Relaxed crystal structures

ScW (Cmmm), relaxed in r2SCAN:
{"group": "Cmmm", "cell": {"a": 3.507, "b": 4.356, "c": 4.761}, "sites": [["Sc", "2a", 0, 0, 0], ["W", "2c", 0.5, 0, 0.5]]}

ScW (P4/mmm), relaxed in r2SCAN:
{"group": "P4/mmm", "cell": {"a": 3.299, "c": 3.481}, "sites": [["Sc", "1a", 0, 0, 0], ["W", "1d", 0.5, 0.5, 0.5]]}

ScW (Fd-3m), relaxed in r2SCAN:
{"group": "Fd-3m", "origin": 2, "cell": {"a": 6.625}, "sites": [["Sc", "8a", 0.125, 0.125, 0.125], ["W", "8b", 0.375, 0.375, 0.375]]}

ScW (P4/nmm), relaxed in r2SCAN:
{"group": "P4/nmm", "origin": 2, "cell": {"a": 3.195, "c": 23.693}, "sites": [["W", "2c", 0.25, 0.25, 0.0323], ["W", "2c", 0.75, 0.75, 0.1006], ["W", "2c", 0.25, 0.25, 0.1636], ["Sc", "2c", 0.75, 0.75, 0.2389], ["Sc", "2c", 0.25, 0.25, 0.3493], ["Sc", "2c", 0.75, 0.75, 0.4474]]}

ScW (P4/nmm), relaxed in r2SCAN:
{"group": "P4/nmm", "origin": 2, "cell": {"a": 3.191, "c": 63.84}, "sites": [["W", "2c", 0.25, 0.25, 0.0123], ["W", "2c", 0.75, 0.75, 0.0371], ["W", "2c", 0.25, 0.25, 0.0617], ["W", "2c", 0.75, 0.75, 0.0864], ["W", "2c", 0.25, 0.25, 0.1112], ["W", "2c", 0.75, 0.75, 0.1355], ["W", "2c", 0.25, 0.25, 0.1608], ["W", "2c", 0.75, 0.75, 0.1842], ["Sc", "2c", 0.25, 0.25, 0.2123], ["Sc", "2c", 0.75, 0.75, 0.2532], ["Sc", "2c", 0.25, 0.25, 0.2899], ["Sc", "2c", 0.75, 0.75, 0.3286], ["Sc", "2c", 0.25, 0.25, 0.3665], ["Sc", "2c", 0.75, 0.75, 0.4046], ["Sc", "2c", 0.25, 0.25, 0.4429], ["Sc", "2c", 0.75, 0.75, 0.4808]]}

ScW (P2/c), relaxed in r2SCAN:
{"group": "P2/c", "cell": {"a": 17.552, "b": 3.178, "c": 17.586, "beta": 87.22}, "sites": [["W", "2a", 0, 0, 0], ["W", "2e", 0, -0.0039, 0.25], ["W", "4g", 0.0002, 0.4973, 0.1253], ["W", "4g", 0.1293, 0.4361, -0.006], ["W", "4g", 0.1272, 0.4911, 0.2435], ["W", "4g", 0.1284, -0.0532, 0.1172], ["W", "4g", 0.1284, 0.0486, 0.3704], ["Sc", "4g", 0.2661, 0.3398, 0.1408], ["Sc", "4g", 0.2681, 0.1379, 0.4809], ["Sc", "4g", 0.266, 0.3151, 0.8177], ["Sc", "4g", 0.4262, 0.2676, 0.0341], ["Sc", "4g", 0.4251, 0.2501, 0.3672], ["Sc", "4g", 0.4256, 0.228, 0.7003]]}

ScW (P4/nmm), relaxed in r2SCAN:
{"group": "P4/nmm", "origin": 2, "cell": {"a": 3.191, "c": 87.907}, "sites": [["W", "2c", 0.25, 0.25, 0.009], ["W", "2c", 0.75, 0.75, 0.0268], ["W", "2c", 0.25, 0.25, 0.0448], ["W", "2c", 0.75, 0.75, 0.0627], ["W", "2c", 0.25, 0.25, 0.0807], ["W", "2c", 0.75, 0.75, 0.0986], ["W", "2c", 0.25, 0.25, 0.1165], ["W", "2c", 0.75, 0.75, 0.1345], ["W", "2c", 0.25, 0.25, 0.1522], ["W", "2c", 0.75, 0.75, 0.1705], ["W", "2c", 0.25, 0.25, 0.1875], ["Sc", "2c", 0.75, 0.75, 0.2079], ["Sc", "2c", 0.25, 0.25, 0.2376], ["Sc", "2c", 0.75, 0.75, 0.2643], ["Sc", "2c", 0.25, 0.25, 0.2924], ["Sc", "2c", 0.75, 0.75, 0.32], ["Sc", "2c", 0.25, 0.25, 0.3477], ["Sc", "2c", 0.75, 0.75, 0.3754], ["Sc", "2c", 0.25, 0.25, 0.403], ["Sc", "2c", 0.75, 0.75, 0.4308], ["Sc", "2c", 0.25, 0.25, 0.4584], ["Sc", "2c", 0.75, 0.75, 0.4862]]}

ScW (R-3m), relaxed in r2SCAN:
{"group": "R-3m", "cell": {"a": 5.405, "c": 45.976}, "sites": [["W", "3a", 0, 0, 0], ["W", "9d", 0.5, 0, 0.5], ["W", "18h", 0.4984, 0.5016, 0.3816], ["Sc", "6c", 0, 0, 0.47], ["Sc", "6c", 0, 0, 0.4082], ["Sc", "6c", 0, 0, 0.3437], ["Sc", "6c", 0, 0, 0.2269], ["Sc", "6c", 0, 0, 0.1072]]}
